Relaxed structures: Fm-3m KI(100) on Pm-3m KHgF3(100)

4 cells of KI(100) on 5 of KHgF3(100), with [01-1] along [012]; the film is strained by +1.7% and +1.7% in the plane and −0.1% along its normal. The learned potential PET-MAD placed the film on the substrate, for up to three pairs of terminations. DFT then relaxed up to 6 Å on each side of the interface, with the rest of the substrate held and the rest of the film rigid, and the same atoms of each slab alone.

The interface (75 F, 25 Hg, 24 I and 49 K atoms), relaxed in r2SCAN+rVV10:
173
Lattice="4.5102 9.0205 0 -9.0205 4.5102 0 0 0 53.76" pbc="T T F"
F -2.383 2.967 6.892
F -6.893 7.478 6.892
F -2.383 7.477 6.892
F 2.127 7.477 6.892
F -2.383 11.988 6.892
K -4.629 4.198 7.252
K -0.118 4.198 7.252
K -4.629 8.709 7.252
K -0.118 8.709 7.252
K -4.629 13.219 7.252
F -0.188 1.912 8.647
F -4.698 6.422 8.647
F -0.188 6.422 8.647
F -4.698 10.933 8.647
F -0.188 10.933 8.647
Hg -2.447 2.162 8.966
Hg -6.957 6.672 8.966
Hg -2.447 6.672 8.966
Hg 2.063 6.672 8.966
Hg -2.447 11.182 8.966
F -7.265 4.448 9.493
F -2.755 4.448 9.493
F 1.755 4.448 9.493
F -2.755 8.958 9.493
F 1.755 8.958 9.493
F -1.782 2.24 11.138
F -6.292 6.75 11.138
F -1.782 6.75 11.138
F 2.729 6.75 11.138
F -1.782 11.26 11.138
K -4.793 4.516 11.297
K -0.283 4.516 11.297
K -4.793 9.026 11.297
K -0.283 9.026 11.297
K 4.227 9.026 11.297
F -4.51 2.255 13.365
Hg -2.255 2.255 13.365
F 0 2.255 13.365
F -6.765 4.51 13.365
F -2.255 4.51 13.365
F 2.255 4.51 13.365
Hg -6.765 6.765 13.365
F -4.51 6.765 13.365
Hg -2.255 6.765 13.365
F 0 6.765 13.365
Hg 2.255 6.765 13.365
F -2.255 9.021 13.365
F 2.255 9.021 13.365
F -4.51 11.276 13.365
Hg -2.255 11.276 13.365
K 0 0 15.62
F -2.255 2.255 15.62
K -4.51 4.51 15.62
K 0 4.51 15.62
F -6.765 6.765 15.62
F -2.255 6.765 15.62
F 2.255 6.765 15.62
K -4.51 9.021 15.62
K 0 9.021 15.62
F -2.255 11.276 15.62
F -4.51 2.255 17.875
Hg -2.255 2.255 17.875
F 0 2.255 17.875
F -6.765 4.51 17.875
F -2.255 4.51 17.875
F 2.255 4.51 17.875
Hg -6.765 6.765 17.875
F -4.51 6.765 17.875
Hg -2.255 6.765 17.875
F 0 6.765 17.875
Hg 2.255 6.765 17.875
F -2.255 9.021 17.875
F 2.255 9.021 17.875
F -4.51 11.276 17.875
Hg -2.255 11.276 17.875
K 0 0 20.13
F -2.255 2.255 20.13
K -4.51 4.51 20.13
K 0 4.51 20.13
F -6.765 6.765 20.13
F -2.255 6.765 20.13
F 2.255 6.765 20.13
K -4.51 9.021 20.13
K 0 9.021 20.13
F -2.255 11.276 20.13
F -4.51 2.255 22.385
Hg -2.255 2.255 22.385
F 0 2.255 22.385
F -6.765 4.51 22.385
F -2.255 4.51 22.385
F 2.255 4.51 22.385
Hg -6.765 6.765 22.385
F -4.51 6.765 22.385
Hg -2.255 6.765 22.385
F 0 6.765 22.385
Hg 2.255 6.765 22.385
F -2.255 9.021 22.385
F 2.255 9.021 22.385
F -4.51 11.276 22.385
Hg -2.255 11.276 22.385
K 0.051 8.938 24.169
K -4.79 4.668 24.345
K -4.36 9.027 24.348
K 4.39 8.894 24.393
F -1.834 1.815 24.584
K 0.191 4.3 24.551
F -7.017 6.816 24.63
F 2.115 7.051 24.644
F -2.084 7.424 24.591
F -2.345 10.869 24.641
F -2.353 4.533 25.294
F -7.021 4.417 26.072
F -4.535 7.028 26.078
F 0.015 10.642 26.101
F -4.495 11.057 26.439
Hg -2.385 2.483 26.614
Hg -2.368 6.3 26.605
F 2.224 4.457 26.667
F -0.013 6.406 26.837
Hg -6.663 6.601 26.835
Hg -2.115 11.249 26.784
Hg 2.283 6.771 26.851
F 2.382 9.15 26.875
F -0.05 2.413 26.978
F -2.253 8 27.945
K -8.936 4.527 28.054
K -4.52 8.944 28.119
K 0.057 8.886 28.052
K 0.295 4.438 28.542
I -3.129 4.137 28.641
I -2.143 11.226 29.436
I -6.427 6.443 29.545
I 2.398 6.9 29.654
I 2.407 10.003 32.742
K -3.273 4.349 32.799
I 0.09 5.41 32.782
I -4.312 7.766 32.843
K -7.735 6.601 32.909
K -0.959 8.851 32.861
K -5.469 11.099 32.926
I -2.111 12.259 32.982
I -3.234 4.34 36.347
K 0.148 5.468 36.347
I -7.745 6.595 36.347
K -4.362 7.723 36.347
I -0.979 8.851 36.347
K 2.403 9.978 36.347
I -5.49 11.106 36.347
K -2.107 12.233 36.347
K -3.234 4.34 39.85
I 0.148 5.468 39.85
K -7.745 6.595 39.85
I -4.362 7.723 39.85
K -0.979 8.851 39.85
I 2.403 9.978 39.85
K -5.49 11.106 39.85
I -2.107 12.233 39.85
I -3.239 4.34 43.342
I -7.75 6.596 43.342
I -0.984 8.851 43.342
I -5.494 11.106 43.342
K 0.16 5.476 43.358
K -4.351 7.731 43.358
K 2.415 9.986 43.358
K -2.095 12.241 43.358
K -3.233 4.341 46.82
K -7.743 6.596 46.82
K -0.978 8.851 46.82
K -5.488 11.106 46.82
I 0.149 5.468 46.859
I -4.362 7.723 46.859
I 2.404 9.978 46.859
I -2.107 12.233 46.859

The strained slab of Fm-3m KI(100) alone (24 I and 24 K atoms), relaxed in r2SCAN+rVV10:
48
Lattice="4.5102 9.0205 0 -9.0205 4.5102 0 0 0 30.72" pbc="T T F"
I -3.213 4.343 6.6
I -7.723 6.598 6.6
I -0.958 8.853 6.6
I -5.468 11.108 6.6
K 0.171 5.466 6.664
K -4.339 7.721 6.664
K 2.426 9.976 6.664
K -2.084 12.232 6.664
K -3.211 4.336 10.101
I 0.17 5.467 10.125
K -7.721 6.591 10.101
I -4.34 7.723 10.125
K -0.956 8.847 10.101
I 2.425 9.978 10.125
K -5.466 11.102 10.101
I -2.085 12.233 10.125
I -3.213 4.335 13.607
K 0.17 5.462 13.607
I -7.723 6.59 13.607
K -4.34 7.717 13.607
I -0.958 8.845 13.607
K 2.425 9.973 13.607
I -5.468 11.1 13.607
K -2.085 12.228 13.607
K -3.213 4.335 17.11
I 0.17 5.462 17.11
K -7.723 6.59 17.11
I -4.34 7.717 17.11
K -0.958 8.845 17.11
I 2.425 9.973 17.11
K -5.468 11.1 17.11
I -2.085 12.228 17.11
I -3.218 4.335 20.603
K 0.181 5.471 20.618
I -7.728 6.59 20.603
K -4.329 7.726 20.618
I -0.962 8.845 20.603
K 2.436 9.981 20.618
I -5.473 11.1 20.603
K -2.074 12.236 20.618
K -3.212 4.335 24.08
I 0.17 5.462 24.12
K -7.722 6.591 24.08
I -4.34 7.717 24.12
K -0.956 8.846 24.08
I 2.425 9.972 24.12
K -5.467 11.101 24.08
I -2.085 12.228 24.12

The interface (75 F, 25 Hg, 24 I and 49 K atoms), relaxed in r2SCAN+rVV10:
173
Lattice="4.5102 9.0205 0 -9.0205 4.5102 0 0 0 53.76" pbc="T T F"
Hg -2.267 2.246 6.833
Hg -6.777 6.756 6.833
Hg -2.267 6.756 6.833
Hg 2.244 6.756 6.833
Hg -2.267 11.267 6.833
F -6.78 4.5 6.94
F -2.27 4.5 6.94
F 2.241 4.499 6.94
F -2.27 9.01 6.94
F 2.241 9.01 6.94
F -0.011 2.241 6.963
F -4.521 6.751 6.963
F -0.011 6.751 6.963
F -4.521 11.262 6.963
F -0.011 11.262 6.963
K -4.516 4.496 8.986
K -0.006 4.496 8.986
K -4.516 9.007 8.986
K -0.006 9.007 8.986
K 4.504 9.007 8.986
F -2.257 2.251 9.111
F -6.768 6.761 9.111
F -2.257 6.761 9.111
F 2.253 6.761 9.111
F -2.257 11.271 9.111
F -4.51 2.255 11.356
Hg -2.255 2.255 11.356
F 0 2.255 11.356
F -6.765 4.51 11.356
F -2.255 4.51 11.356
F 2.255 4.51 11.356
Hg -6.765 6.765 11.356
F -4.51 6.765 11.356
Hg -2.255 6.765 11.356
F 0 6.765 11.356
Hg 2.255 6.765 11.356
F -2.255 9.021 11.356
F 2.255 9.021 11.356
F -4.51 11.276 11.356
Hg -2.255 11.276 11.356
K 0 0 13.611
F -2.255 2.255 13.611
K -4.51 4.51 13.611
K 0 4.51 13.611
F -6.765 6.765 13.611
F -2.255 6.765 13.611
F 2.255 6.765 13.611
K -4.51 9.021 13.611
K 0 9.021 13.611
F -2.255 11.276 13.611
F -4.51 2.255 15.866
Hg -2.255 2.255 15.866
F 0 2.255 15.866
F -6.765 4.51 15.866
F -2.255 4.51 15.866
F 2.255 4.51 15.866
Hg -6.765 6.765 15.866
F -4.51 6.765 15.866
Hg -2.255 6.765 15.866
F 0 6.765 15.866
Hg 2.255 6.765 15.866
F -2.255 9.021 15.866
F 2.255 9.021 15.866
F -4.51 11.276 15.866
Hg -2.255 11.276 15.866
K 0 0 18.121
F -2.255 2.255 18.121
K -4.51 4.51 18.121
K 0 4.51 18.121
F -6.765 6.765 18.121
F -2.255 6.765 18.121
F 2.255 6.765 18.121
K -4.51 9.021 18.121
K 0 9.021 18.121
F -2.255 11.276 18.121
F -4.51 2.255 20.376
Hg -2.255 2.255 20.376
F 0 2.255 20.376
F -6.765 4.51 20.376
F -2.255 4.51 20.376
F 2.255 4.51 20.376
Hg -6.765 6.765 20.376
F -4.51 6.765 20.376
Hg -2.255 6.765 20.376
F 0 6.765 20.376
Hg 2.255 6.765 20.376
F -2.255 9.021 20.376
F 2.255 9.021 20.376
F -4.51 11.276 20.376
Hg -2.255 11.276 20.376
K -4.639 4.676 22.285
K -0.169 4.357 22.383
K -8.949 4.584 22.381
K -4.483 9.329 22.431
K 0.464 9.01 22.486
F -1.987 1.941 22.594
F -2.34 6.192 22.627
F -6.749 6.312 22.578
F 2.606 7.191 22.617
F -2.826 11.437 22.583
F -4.496 2.382 23.536
F 2.196 4.525 23.661
F -0.202 2.617 24.478
F -2.072 9.119 24.478
F 0.024 6.583 24.72
Hg -6.945 7.043 24.722
Hg -2.025 11.406 24.72
Hg -2.624 2.358 24.766
F -6.942 4.606 24.785
Hg 2.352 6.579 24.782
Hg -2.287 6.816 24.766
F -4.628 7.142 24.815
F 2.039 8.897 24.827
F -4.348 11.286 25.13
F -2.721 4.646 25.298
K -0.228 0.259 26.116
F -4.891 2.455 26.307
K -0.038 8.892 26.31
K -0.198 4.373 26.377
K -5.03 5.067 26.457
K -4.155 9.067 26.497
F 2.345 5.354 26.634
F -1.898 2.225 26.811
F -7.434 6.547 26.834
F -2.086 7.454 26.921
K -3.6 2.878 28.737
I -2.816 11.229 28.978
K -8.251 5.78 29.313
I 1.849 8.669 29.269
K -6.295 9.904 29.281
I -4.898 6.659 29.459
K -1.66 7.709 29.458
I -0.592 4.434 29.673
I -3.881 3.148 32.746
K -2.745 11.12 32.74
I -8.372 5.46 32.823
K 1.787 8.825 32.828
I -6.111 9.944 32.832
K -4.969 6.536 32.894
I -1.61 7.752 32.904
K -0.518 4.327 32.992
K -3.863 3.19 36.35
I -0.48 4.317 36.35
K -8.373 5.445 36.35
I -4.99 6.572 36.35
K -1.608 7.7 36.35
I 1.775 8.828 36.35
K -6.118 9.955 36.35
I -2.735 11.083 36.35
I -3.863 3.19 39.853
K -0.48 4.317 39.853
I -8.373 5.445 39.853
K -4.99 6.572 39.853
I -1.608 7.7 39.853
K 1.775 8.828 39.853
I -6.118 9.955 39.853
K -2.735 11.083 39.853
I -0.485 4.317 43.345
I -4.995 6.572 43.345
I 1.77 8.828 43.345
I -2.74 11.083 43.345
K -3.851 3.198 43.361
K -8.362 5.453 43.361
K -1.596 7.708 43.361
K -6.107 9.963 43.361
K -0.479 4.318 46.823
K -4.989 6.573 46.823
K 1.776 8.828 46.823
K -2.734 11.083 46.823
I -3.862 3.19 46.862
I -8.373 5.445 46.862
I -1.607 7.7 46.862
I -6.117 9.955 46.862
